Relaxed surfaces of NbO2 (I41/amd)

Miller indices refer to the conventional cell with roughly a = 4.0 Å, c = 9.8 Å. A slab's termination, or an adsorbate's site, needn't be the most stable one. Unless it was free, the lattice is the bulk crystal's, which may come from another functional.

A (001) slab (8 Nb and 16 O atoms), relaxed in r2SCAN:
24
Lattice="4.0151 0 0 0 4.0151 0 0 0 30.2814" pbc="T T F"
O 4.008 3.914 7.206
O 2 1.904 7.496
Nb 4.008 2.141 7.597
O 4.008 2.029 9.612
Nb 2 1.998 9.661
O 2 4.013 9.684
O 2 2.007 11.8
Nb 2 4.01 11.844
O 4.008 0.002 11.878
O 2 4.013 13.987
Nb 4.008 4.012 14.029
O 4.008 2.004 14.085
Nb 4.008 2.004 16.236
O 4.008 4.011 16.18
O 2 2.002 16.278
Nb 2 2.005 18.421
O 4.008 1.998 18.387
O 2 4.008 18.465
Nb 2 0.002 20.604
O 2 2.002 20.581
O 4.008 3.986 20.653
Nb 4.008 3.874 22.668
O 2 0.096 22.769
O 4.008 2.101 23.059
